Relaxed crystal structures

MgZr3N4 (P63/mmc), relaxed in r2SCAN:
{"group": "P6_3/mmc", "cell": {"a": 3.215, "c": 21.023}, "sites": [["Mg", "2a", 0, 0, 0], ["Zr", "4f", "1/3", "2/3", 0.122], ["Zr", "2d", "1/3", "2/3", 0.75], ["N", "4f", "1/3", "2/3", 0.5636], ["N", "4e", 0, 0, 0.1822]]}

MgZr3N4 (I4/mmm), relaxed in r2SCAN:
{"group": "I4/mmm", "cell": {"a": 4.536, "c": 18.161}, "sites": [["Mg", "4e", 0, 0, 0.1248], ["Zr", "4e", 0, 0, 0.3766], ["Zr", "4c", 0, 0.5, 0], ["Zr", "4d", 0, 0.5, 0.25], ["N", "2a", 0, 0, 0], ["N", "2b", 0, 0, 0.5], ["N", "4e", 0, 0, 0.2486], ["N", "8g", 0, 0.5, 0.1256]]}
